Relaxed structures from a DFT study of these cases:
- an O vacancy with 2 N in place of 2 O beside it near the interface of amorphous Al2O3 on amorphous InGaZnO4
- an O vacancy near the interface of amorphous Al2O3 on amorphous InGaZnO4

They can include metastable forms and reference structures, such as a clean host or a free molecule. Learned potentials proposed many of the starting structures, and made any amorphous part.

A periodic cell (Al52Ga20In20N2O155Zn20, charge +3, net moment 1 μB), relaxed in HSE06:
269
Lattice="11 0 0 0 11 0 0 0 25.6374" pbc="T T T"
O 0.23 9.933 0.199
O 5.516 7.188 0.348
O 7.553 9.497 0.254
Ga 8.248 3.724 0.365
In 2.548 3.96 0.506
Zn 6.904 0.257 0.706
Zn 3.553 0.566 0.667
O 8.893 5.331 1.046
Ga 5.648 5.358 1.024
In 3.494 7.533 1.081
O 1.341 7.739 1.103
In 9.393 9.104 1.07
O 5.981 3.285 1.181
In 10.903 6.139 1.158
O 3.803 5.406 1.293
O 3.1 2.235 1.631
O 9.1 2.659 1.623
Zn -0.001 2.882 1.64
O 3.321 9.832 1.571
O 0.415 0.954 1.716
Zn 1.44 9.707 1.801
O 0.901 4.49 2.173
O 5.793 0.341 2.342
O 9.648 7.536 2.497
O 8.776 10.613 2.461
Ga 5.815 2.162 2.578
O 6.339 5.672 2.79
Zn 8.388 5.849 2.911
O 4.299 7.735 3.044
Ga 10.349 0.32 3.067
Ga 2.856 2.049 3.43
Zn 8.858 2.891 3.526
O 0.385 9.746 3.46
In 4.246 9.915 3.458
O 1.071 6.729 3.675
O 7.161 2.102 3.835
O 4.6 2.723 3.873
Zn 4.984 4.742 3.933
Ga 10.753 7.987 3.92
Ga 1.357 4.894 3.96
O 2.9 0.385 4.139
In 7.351 10.956 4.14
O 9.285 4.606 4.216
Zn 2.881 7.145 4.247
O 1.642 3.035 4.336
In 5.992 7.392 4.315
O 5.989 9.446 4.43
O 10.127 1.494 4.464
O 3.211 5.217 4.575
O 7.889 6.973 4.958
Zn 1.582 10.207 5.006
O 2.953 8.86 5.1
Ga 5.703 2.473 5.497
O 6.143 4.285 5.497
O 8.755 10.115 5.453
Zn 0.164 2.974 5.655
O 10.652 8.156 5.708
O 0.866 4.93 5.885
In 8.223 5.084 5.892
O 6.565 0.947 5.96
O 5.04 6.864 6.14
In 9.779 0.567 6.44
In 2.812 4.099 6.394
In 8.681 8.293 6.538
O 4.156 2.399 6.615
Zn 0.278 6.573 6.681
O 0.824 10.776 6.715
In 3.83 8.331 6.909
O 9.776 2.614 7.034
Zn 2.767 0.955 7.1
O 1.536 2.576 7.181
O 9.378 6.353 7.297
O 4.133 10.415 7.338
Zn 5.616 5.394 7.369
O 1.726 7.702 7.601
O 7.431 4.47 7.721
O 7.038 8.863 7.727
In 6.308 10.858 7.659
Ga 0.815 9.315 7.871
O 8.404 0.478 8.094
O 3.965 4.531 8.119
In 8.075 2.608 8.417
O 10.094 9.047 8.515
Ga 4.374 2.709 8.602
O 6.077 1.953 8.697
In 0.258 3.073 8.746
Zn 8.535 5.598 8.919
O 4.17 8.299 8.984
O 3.304 1.171 9.121
O 5.915 6.038 9.32
O 1.93 9.777 9.35
Ga 3.864 10.19 9.263
O 9.451 3.913 9.535
In 6.28 8.105 9.489
O 10.954 1.218 9.613
Zn 2.248 7.617 9.585
O 5.697 10.415 9.792
In 9.366 10.985 9.851
Zn 1.643 0.554 10.089
O 1.585 3.928 10.095
Ga 9.979 7.93 10.065
O 8.341 7.077 10.182
Ga 4.551 5.256 10.259
O 0.472 6.958 10.402
O 4.417 3.396 10.45
Zn 6.178 1.298 10.553
O 8.168 1.615 10.582
O 3.148 6.429 10.845
O 9.92 9.476 11.115
Ga 2.764 3.039 11.25
In 9.14 3.192 11.507
In 1.141 5.379 11.631
O 6.082 8.194 11.61
O 3.591 9.331 11.625
O 2.223 1.357 11.742
Zn 7.207 6.32 11.767
O 5.286 5.752 12.046
Ga 4.369 7.438 11.987
Zn 5.501 10.024 12.131
O 5.518 0.959 12.299
O 10.903 3.628 12.357
O 8.104 4.727 12.417
O 2.693 4.191 12.679
Ga 10.274 9.484 12.916
Ga 2.509 9.168 13.09
O 10.595 0.295 13.205
Ga 1.306 1.079 13.252
Zn 4.387 4.652 13.439
O 0.783 8.48 13.445
O 8.851 8.696 13.637
Ga 6.139 1.847 13.741
O 7.992 2.148 13.716
O 0.482 5.745 13.668
O 3.596 7.779 13.66
O 5.973 3.662 14.001
Al 7.795 4.064 14.032
Al 0.148 4.041 14.097
O 2.229 10.693 14.089
O 6.218 10.087 14.203
O 0.891 2.377 14.432
Al 0.655 7.142 14.694
In 9.643 1.335 14.796
Ga 7.829 9.527 14.821
O 9.515 3.752 14.867
O 7.498 5.576 15.03
O 4.162 5.628 15.305
O 5.217 1.345 15.377
Al 3.851 7.501 15.443
Al 5.122 10.598 15.42
O 5.667 7.539 15.599
O 2.095 6.883 15.668
O 3.772 9.507 15.734
O 10.267 7.364 15.801
O 3.108 3.399 15.942
Al 5.861 5.627 15.866
Al 2.176 10.395 15.88
O 0.754 4.303 16.017
Al 8.714 6.458 16.036
N 8.84 10.692 15.975
Al 2.52 5.11 16.11
Al 1.481 2.546 16.187
O 2.335 1.018 16.425
O 8.112 8.199 16.371
O 0.649 9.629 16.416
Al 4.604 2.666 16.496
Al 9.895 9.085 16.549
O 10.685 1.939 16.636
Al 9.917 3.603 16.69
O 5.789 3.975 16.767
O 8.098 2.59 17.058
Al 6.498 7.916 17.078
O 5.757 10.103 17.127
O 8.954 5.061 17.151
Al 8.2 0.844 17.349
O 6.72 6.16 17.458
O 3.986 7.631 17.497
Al 7.345 4.144 17.609
O 2.531 5.259 17.9
Al 4.174 9.295 17.93
O 2.724 10.191 17.872
N 6.619 10.763 18.006
O 4.365 1.794 18.058
O 1.603 2.618 18.16
Al 1.062 9.562 18.215
Al 2.594 1.048 18.279
O 10.3 3.507 18.526
O 10.17 9.074 18.456
Al 2.803 6.857 18.556
O 1.375 7.893 18.645
O 9.268 0.769 18.743
Al 10.847 1.804 18.653
Al 1.221 4.309 18.734
O 0.813 0.232 18.841
O 6.623 8.278 18.77
O 0.135 5.688 18.96
Al 7.212 6.594 19.196
O 7.537 4.593 19.338
Al 9.461 4.978 19.271
O 8.949 6.773 19.268
Al 10.689 7.357 19.287
O 4.521 9.479 19.644
Al 9.449 10.277 19.648
Al 4.83 1.618 19.756
Al 6.321 9.762 19.84
O 3.211 0.853 20.086
O 3.522 6.693 20.17
O 1.914 4.224 20.418
O 6.014 6.279 20.436
O 7.992 9.899 20.421
O 5.936 0.483 20.533
O 0.389 1.948 20.469
O 5.835 2.873 20.526
Al 0.899 0.237 20.729
O 1.828 9.666 20.709
Al 6.133 4.579 20.887
O 9.745 4.715 21.002
O 10.991 7.465 21.02
Al 3.526 10.166 20.998
O 10.349 10.445 21.097
Al 2.91 5.439 21.228
Al 4.937 7.473 21.235
Al 1.251 2.999 21.526
O 6.141 8.795 21.496
Al 6.679 1.664 21.759
O 4.345 4.563 21.8
Al 1.515 8.167 21.784
Al 10.993 5.79 21.868
O 3.501 8.499 21.998
Al 7.595 9.601 22.119
O 8.263 2.406 22.242
O 1.755 6.34 22.199
O 7.142 4.858 22.365
O 1.02 0.413 22.51
O 2.639 2.449 22.535
Al 8.837 4.26 22.464
O 3.907 10.99 22.642
O 0.444 4.032 22.668
O 7.01 0.125 22.894
Al 10.558 10.263 22.889
Al 4.124 3.271 22.96
O 5.047 6.79 23.034
O 9.034 9.098 23.012
O 5.56 2.23 23.103
O 9.707 5.96 23.117
Al 2.475 0.83 23.281
O 0.697 8.865 23.273
Al 4.087 8.177 23.642
Al 5.379 0.039 23.678
Al 6.456 5.876 23.656
Al 9.218 7.485 23.791
Al 8.729 1.794 23.861
O 10.001 0.582 24.148
O 7.489 7.247 24.142
O 9.313 3.571 24.216
O 5.344 9.306 24.23
Al 0.092 3.946 24.359
O 4.063 3.463 24.7
O 2.784 8.085 24.75
O 2.155 0.515 24.936
Al 5.726 2.701 25.044
O 6.512 4.693 25.006
Al 0.985 8.409 25.014
O 7.504 2.022 25.145
O 0.978 5.163 25.229
O 10.212 7.677 25.239
Al 6.511 8.338 25.157
O 5.216 0.874 25.251
O 0.603 2.581 25.335
Al 0.449 0.756 25.486

A periodic cell (Al52Ga20In20N2O155Zn20, charge +2), relaxed in HSE06:
269
Lattice="11 0 0 0 11 0 0 0 25.6374" pbc="T T T"
O 0.241 9.905 0.203
Ga 8.288 3.695 0.325
O 7.556 9.463 0.258
O 5.534 7.16 0.358
In 2.561 3.937 0.47
Zn 6.892 0.229 0.684
Zn 3.561 0.55 0.657
Ga 5.658 5.325 1.001
O 8.895 5.311 1.025
In 10.908 6.118 1.145
In 3.509 7.506 1.079
O 1.353 7.714 1.105
In 9.402 9.084 1.061
O 5.95 3.275 1.165
O 3.81 5.378 1.278
O 3.092 2.221 1.62
O 9.118 2.651 1.619
Zn 0.02 2.864 1.636
O 3.327 9.816 1.568
O 0.416 0.933 1.715
Zn 1.448 9.684 1.8
O 0.898 4.481 2.174
O 5.792 0.326 2.33
O 9.649 7.513 2.492
O 8.784 10.587 2.464
Ga 5.817 2.149 2.561
O 6.345 5.654 2.78
Zn 8.387 5.819 2.888
O 4.303 7.719 3.045
Ga 10.352 0.304 3.068
Ga 2.854 2.04 3.42
Zn 8.861 2.882 3.516
O 0.388 9.729 3.459
In 4.249 9.904 3.452
O 1.077 6.724 3.681
O 7.166 2.085 3.813
O 4.602 2.708 3.862
Zn 4.989 4.727 3.918
Ga 10.75 7.971 3.915
Ga 1.36 4.887 3.952
O 2.896 0.374 4.125
In 7.355 10.946 4.131
O 9.276 4.597 4.214
O 1.646 3.026 4.338
Zn 2.886 7.135 4.252
In 5.995 7.378 4.311
O 5.993 9.435 4.42
O 10.131 1.484 4.463
O 3.216 5.204 4.564
O 7.883 6.967 4.971
Zn 1.583 10.199 5.005
O 2.956 8.855 5.095
Ga 5.69 2.464 5.492
O 6.144 4.271 5.487
O 8.751 10.117 5.463
Zn 0.159 2.976 5.655
O 10.641 8.146 5.703
O 6.555 0.939 5.946
O 0.865 4.929 5.876
In 8.221 5.076 5.895
O 5.03 6.861 6.136
In 9.774 0.575 6.446
In 2.808 4.09 6.383
In 8.677 8.288 6.542
O 4.145 2.386 6.607
Zn 0.275 6.571 6.681
O 0.819 10.774 6.709
In 3.828 8.334 6.91
O 9.757 2.631 7.026
Zn 2.752 0.957 7.107
O 1.52 2.58 7.185
O 9.379 6.347 7.305
O 4.119 10.418 7.328
Zn 5.608 5.405 7.379
O 1.717 7.71 7.599
In 6.306 10.855 7.648
O 7.418 4.486 7.727
O 7.031 8.855 7.723
Ga 0.808 9.324 7.88
O 8.395 0.487 8.093
O 3.96 4.528 8.093
In 8.062 2.619 8.425
O 10.088 9.056 8.525
Ga 4.369 2.719 8.603
O 6.069 1.963 8.699
In 0.241 3.089 8.754
Zn 8.524 5.613 8.935
O 4.164 8.31 8.984
O 3.304 1.174 9.122
O 5.904 6.056 9.326
Ga 3.864 10.201 9.258
O 1.929 9.784 9.351
In 6.274 8.127 9.505
O 10.955 1.207 9.561
O 9.427 3.915 9.55
Zn 2.241 7.624 9.58
O 5.705 10.416 9.753
In 9.361 10.996 9.854
Zn 1.638 0.561 10.093
O 1.565 3.959 10.089
Ga 9.976 7.956 10.092
O 8.335 7.102 10.197
Ga 4.561 5.272 10.296
O 4.396 3.414 10.444
O 0.466 6.975 10.405
Zn 6.174 1.266 10.549
O 8.16 1.615 10.582
O 3.146 6.447 10.834
O 9.947 9.511 11.13
Ga 2.742 3.07 11.249
In 9.097 3.196 11.538
In 1.127 5.406 11.645
O 6.067 8.218 11.627
O 2.16 1.401 11.735
O 3.583 9.359 11.656
Zn 7.197 6.364 11.809
Ga 4.343 7.462 11.986
O 5.276 5.777 12.062
Zn 5.481 10.024 12.248
O 5.506 0.963 12.292
O 10.877 3.655 12.343
O 8.077 4.75 12.426
O 2.689 4.241 12.658
Ga 10.246 9.544 12.952
Ga 2.477 9.184 13.116
O 10.507 0.369 13.249
Ga 1.224 1.133 13.246
Zn 4.364 4.694 13.479
O 0.735 8.501 13.473
O 3.534 7.746 13.637
O 8.792 8.768 13.619
Ga 6.104 1.851 13.749
O 7.956 2.182 13.704
O 0.461 5.762 13.685
O 5.934 3.671 14.007
Al 7.756 4.093 14.045
Al 0.121 4.057 14.083
O 2.125 10.73 14.052
O 6.181 10.136 14.249
O 0.938 2.461 14.418
Al 0.602 7.159 14.73
In 9.532 1.365 14.894
O 9.503 3.746 14.873
Ga 7.8 9.569 14.851
O 7.479 5.614 15.019
O 4.164 5.688 15.322
O 5.194 1.37 15.378
Al 3.83 7.566 15.437
Al 5.087 10.614 15.505
O 5.651 7.613 15.605
O 3.7 9.518 15.59
O 2.068 6.911 15.68
O 10.21 7.369 15.841
Al 2.148 10.418 15.841
O 3.105 3.451 15.899
Al 5.867 5.723 15.894
N 8.779 10.718 16.04
O 0.738 4.335 16.056
Al 2.519 5.153 16.11
Al 8.611 6.491 16.135
Al 1.501 2.565 16.171
O 2.337 1.03 16.409
O 8.091 8.275 16.375
O 0.628 9.65 16.409
Al 4.616 2.741 16.459
O 10.71 1.968 16.621
Al 9.86 9.112 16.575
Al 10.017 3.665 16.68
O 5.799 4.061 16.77
O 8.026 2.506 17.073
O 8.938 5.024 17.146
Al 6.467 8.077 17.092
O 5.682 10.069 17.182
O 6.813 6.287 17.4
Al 8.043 0.777 17.477
O 3.99 7.676 17.505
Al 7.368 4.061 17.598
O 2.762 10.195 17.844
O 2.552 5.274 17.899
O 4.324 1.92 17.999
Al 4.197 9.305 18.056
O 1.609 2.628 18.151
Al 1.084 9.578 18.188
N 6.431 10.961 18.23
Al 2.653 1.086 18.267
O 10.307 3.502 18.526
Al 2.809 6.873 18.549
O 10.179 9.077 18.464
Al 10.853 1.793 18.627
O 1.39 7.916 18.644
Al 1.238 4.316 18.724
O 0.84 0.228 18.843
O 9.28 0.768 18.758
O 6.658 8.302 18.808
O 0.141 5.695 18.909
Al 9.472 4.982 19.249
Al 7.225 6.618 19.168
O 7.537 4.607 19.301
O 8.968 6.774 19.258
Al 10.709 7.362 19.278
Al 5.089 1.418 19.525
Al 9.463 10.276 19.655
O 4.552 9.337 19.765
Al 6.373 9.769 19.865
O 3.39 0.78 19.986
O 3.514 6.697 20.164
O 5.962 2.782 20.416
O 1.895 4.243 20.419
O 6.008 6.26 20.391
O 0.419 1.928 20.46
O 8.033 9.9 20.471
Al 0.9 0.215 20.731
O 5.936 0.388 20.726
O 1.874 9.685 20.737
Al 6.168 4.529 20.795
O 9.768 4.708 20.979
O 0.048 7.438 21.012
Al 3.575 10.2 21.018
O 10.375 10.406 21.105
Al 2.946 5.424 21.216
Al 4.955 7.511 21.174
Al 1.263 2.991 21.511
O 6.208 8.754 21.557
O 4.38 4.495 21.717
Al 6.693 1.667 21.753
Al 1.573 8.152 21.785
Al 0.03 5.768 21.861
O 3.516 8.485 22.021
O 8.295 2.374 22.229
O 1.794 6.309 22.217
Al 7.63 9.599 22.158
O 7.165 4.821 22.306
Al 8.861 4.218 22.436
O 1.019 0.406 22.521
O 2.645 2.425 22.513
O 0.439 3.998 22.662
O 3.915 10.984 22.68
Al 4.143 3.236 22.908
Al 10.586 10.229 22.895
O 7.1 0.126 23.005
O 5.052 6.739 23.012
O 9.071 9.067 23.035
O 5.598 2.24 23.091
O 9.736 5.928 23.111
Al 2.477 0.82 23.291
O 0.733 8.841 23.277
Al 6.471 5.833 23.597
Al 4.112 8.124 23.638
Al 5.408 0.002 23.678
Al 8.688 1.706 23.841
Al 9.234 7.445 23.789
O 7.504 7.198 24.135
O 10.005 0.545 24.161
O 9.311 3.531 24.21
O 5.359 9.27 24.236
Al 0.085 3.914 24.35
O 4.059 3.441 24.655
O 2.809 8.047 24.758
O 2.153 0.497 24.944
Al 5.734 2.701 25.017
O 6.511 4.657 24.967
Al 1.008 8.38 25.012
Al 6.529 8.294 25.148
O 5.22 0.863 25.237
O 7.507 2.003 25.159
O 0.977 5.132 25.221
O 10.229 7.647 25.238
O 0.609 2.559 25.333
Al 0.445 0.733 25.482

A periodic cell (Al52Ga20In20N2O155Zn20, charge +2), relaxed in HSE06:
269
Lattice="11 0 0 0 11 0 0 0 25.6374" pbc="T T T"
O 0.278 9.923 0.2
O 7.58 9.485 0.251
Ga 8.274 3.735 0.38
O 5.556 7.172 0.372
In 2.589 3.936 0.472
Zn 6.942 0.262 0.68
Zn 3.625 0.55 0.666
Ga 5.68 5.34 1.013
O 8.903 5.339 1.077
In 3.524 7.507 1.085
O 1.37 7.726 1.121
In 9.425 9.103 1.066
O 6.018 3.282 1.159
In 10.924 6.133 1.178
O 3.833 5.38 1.279
O 3.141 2.224 1.62
O 9.136 2.66 1.624
Zn 0.032 2.879 1.639
O 3.353 9.816 1.564
O 0.452 0.952 1.721
Zn 1.475 9.689 1.81
O 0.919 4.486 2.177
O 5.8 0.338 2.299
O 9.663 7.542 2.505
O 8.809 10.611 2.455
Ga 5.832 2.155 2.558
O 6.35 5.651 2.795
Zn 8.401 5.851 2.941
O 4.307 7.714 3.049
Ga 10.38 0.316 3.07
Ga 2.869 2.037 3.417
Zn 8.874 2.88 3.525
O 0.408 9.739 3.464
In 4.264 9.899 3.453
O 1.075 6.72 3.683
O 7.182 2.076 3.81
O 4.616 2.705 3.86
Zn 4.993 4.725 3.933
Ga 10.764 7.986 3.929
Ga 1.363 4.881 3.961
O 2.909 0.368 4.117
In 7.377 10.947 4.13
O 9.297 4.586 4.231
Zn 2.888 7.127 4.25
O 1.652 3.016 4.331
In 6 7.371 4.314
O 6.021 9.428 4.388
O 10.14 1.48 4.472
O 3.216 5.197 4.569
O 7.896 6.943 4.955
Zn 1.603 10.2 5.016
O 2.963 8.846 5.093
Ga 5.687 2.451 5.499
O 6.149 4.255 5.493
O 8.761 10.107 5.466
Zn 0.156 2.964 5.652
O 10.643 8.139 5.716
O 6.549 0.921 5.939
O 0.863 4.918 5.876
In 8.23 5.052 5.908
O 5.034 6.85 6.129
In 2.801 4.075 6.388
In 9.78 0.561 6.464
In 8.677 8.272 6.544
O 4.137 2.369 6.602
Zn 0.271 6.554 6.691
O 0.821 10.754 6.716
In 3.819 8.31 6.913
O 9.746 2.621 7.025
Zn 2.741 0.941 7.106
O 1.51 2.565 7.18
O 9.375 6.332 7.309
O 4.118 10.399 7.31
Zn 5.611 5.386 7.373
O 1.707 7.693 7.601
In 6.307 10.832 7.643
O 7.42 4.463 7.729
O 7.029 8.828 7.716
Ga 0.797 9.306 7.894
O 8.388 0.464 8.096
O 3.96 4.511 8.085
In 8.053 2.594 8.434
Ga 4.362 2.695 8.6
O 10.084 9.042 8.558
O 6.06 1.94 8.696
In 0.22 3.065 8.753
Zn 8.519 5.593 8.944
O 4.16 8.296 8.98
O 3.294 1.146 9.107
Ga 3.864 10.187 9.236
O 5.901 6.03 9.311
O 1.933 9.757 9.356
O 10.943 1.159 9.511
In 6.267 8.101 9.505
O 9.406 3.887 9.561
Zn 2.219 7.604 9.586
O 5.702 10.391 9.736
In 9.347 10.966 9.87
Zn 1.627 0.53 10.085
O 1.514 3.97 10.079
Ga 9.958 7.943 10.135
O 8.327 7.069 10.212
Ga 4.541 5.248 10.266
O 4.36 3.391 10.426
O 0.449 6.963 10.434
Zn 6.158 1.238 10.55
O 8.146 1.585 10.585
O 3.133 6.415 10.79
Ga 2.699 3.075 11.222
O 9.905 9.492 11.18
In 9.07 3.163 11.546
O 6.048 8.165 11.616
O 2.083 1.424 11.702
In 1.083 5.395 11.678
O 3.584 9.325 11.729
Zn 7.15 6.299 11.802
O 5.243 5.725 12.037
Ga 4.306 7.423 11.968
Zn 5.466 9.981 12.25
O 5.458 0.931 12.267
O 10.84 3.614 12.368
O 8.018 4.681 12.442
O 2.636 4.231 12.638
Ga 10.244 9.575 13.005
Ga 1.103 1.196 13.193
Ga 2.489 9.156 13.21
O 10.388 0.422 13.256
Zn 4.306 4.673 13.46
O 0.704 8.49 13.526
O 3.409 7.558 13.576
O 0.364 5.737 13.71
Ga 6.015 1.784 13.761
O 7.861 2.121 13.772
O 8.825 8.868 13.789
O 5.849 3.616 14.021
O 1.963 10.77 13.971
Al 0.045 4.031 14.122
Al 7.688 4.015 14.062
O 6.123 10.091 14.205
O 0.888 2.462 14.438
Al 0.535 7.137 14.757
O 9.439 3.677 14.908
In 9.433 1.318 14.974
O 7.451 5.534 15.034
Ga 7.716 9.627 14.95
O 4.077 5.595 15.314
O 3.496 9.433 15.324
O 5.087 1.268 15.357
Al 3.749 7.47 15.374
O 5.576 7.47 15.491
Al 4.965 10.477 15.45
O 2.001 6.853 15.699
Al 2.032 10.417 15.734
Al 5.8 5.649 15.843
O 3.036 3.397 15.89
O 10.158 7.35 15.89
O 0.676 4.3 16.096
Al 2.452 5.096 16.115
Al 8.552 6.474 16.14
Al 1.445 2.526 16.181
N 8.645 10.747 16.224
O 2.274 0.98 16.404
Al 4.561 2.694 16.395
O 8 8.236 16.36
O 0.555 9.659 16.396
Al 9.778 9.093 16.598
O 10.673 1.927 16.665
Al 9.937 3.61 16.726
O 5.759 3.995 16.739
Al 6.312 8.065 16.989
O 5.538 9.769 16.953
O 8.056 2.572 17.181
O 8.925 5.029 17.183
O 6.744 6.223 17.376
O 3.968 7.645 17.478
Al 7.307 4.138 17.594
Al 8.043 0.887 17.72
O 2.793 10.152 17.814
O 2.529 5.24 17.903
O 4.279 1.928 17.96
Al 4.24 9.273 18.06
Al 1.095 9.569 18.144
Al 2.662 1.033 18.242
O 1.604 2.591 18.169
Al 2.787 6.855 18.515
O 10.186 9.072 18.47
O 10.325 3.497 18.564
O 1.381 7.912 18.63
Al 10.9 1.786 18.663
Al 1.208 4.296 18.718
O 6.608 8.271 18.722
O 0.892 0.204 18.873
N 6.484 0.353 18.879
O 9.354 0.775 18.887
O 0.139 5.699 18.936
Al 7.201 6.621 19.123
Al 9.461 4.993 19.233
O 8.947 6.777 19.225
O 7.491 4.621 19.32
Al 10.696 7.368 19.259
Al 5.095 1.513 19.465
Al 9.5 10.229 19.692
O 4.582 9.32 19.795
Al 6.425 9.622 19.848
O 3.513 0.744 19.994
O 3.499 6.713 20.145
O 1.892 4.242 20.417
O 6.01 6.303 20.397
O 8.114 9.6 20.428
O 6.445 0.454 20.464
O 0.46 1.92 20.493
O 5.922 2.804 20.481
Al 0.892 0.209 20.762
Al 6.166 4.572 20.803
O 1.862 9.682 20.753
O 9.756 4.742 20.974
O 0.025 7.471 21.002
Al 3.556 10.163 21.013
Al 2.933 5.438 21.191
Al 4.928 7.526 21.163
O 10.354 10.448 21.167
Al 1.282 3.006 21.528
O 6.175 8.793 21.57
O 4.376 4.54 21.716
Al 6.799 1.755 21.773
Al 0.02 5.797 21.826
Al 1.551 8.155 21.788
O 3.502 8.486 22.038
Al 7.657 9.578 22.131
O 1.777 6.319 22.195
O 8.38 2.43 22.28
O 7.177 4.845 22.313
O 1.067 0.39 22.548
O 2.677 2.445 22.518
Al 8.89 4.287 22.456
O 3.976 0.01 22.629
O 0.428 4.007 22.666
O 7.025 0.128 22.854
Al 4.176 3.271 22.902
Al 10.603 10.251 22.942
O 5.065 6.753 23.02
O 5.659 2.313 23.082
O 9.746 5.963 23.104
O 9.069 9.113 23.091
Al 2.532 0.836 23.285
O 0.725 8.833 23.292
Al 6.486 5.855 23.606
Al 4.12 8.121 23.647
Al 5.429 10.977 23.672
Al 9.252 7.474 23.806
Al 8.82 1.834 23.907
O 7.52 7.219 24.139
O 10.06 0.596 24.191
O 5.364 9.269 24.25
O 9.354 3.604 24.271
Al 0.133 3.959 24.367
O 4.094 3.456 24.655
O 2.819 8.044 24.766
O 2.217 0.518 24.943
Al 5.775 2.714 24.994
O 6.545 4.681 24.977
Al 1.024 8.38 25.026
O 7.552 2.012 25.148
O 5.26 0.876 25.204
O 1.014 5.174 25.237
Al 6.548 8.308 25.162
O 0.667 2.59 25.338
O 10.242 7.657 25.259
Al 0.512 0.754 25.495
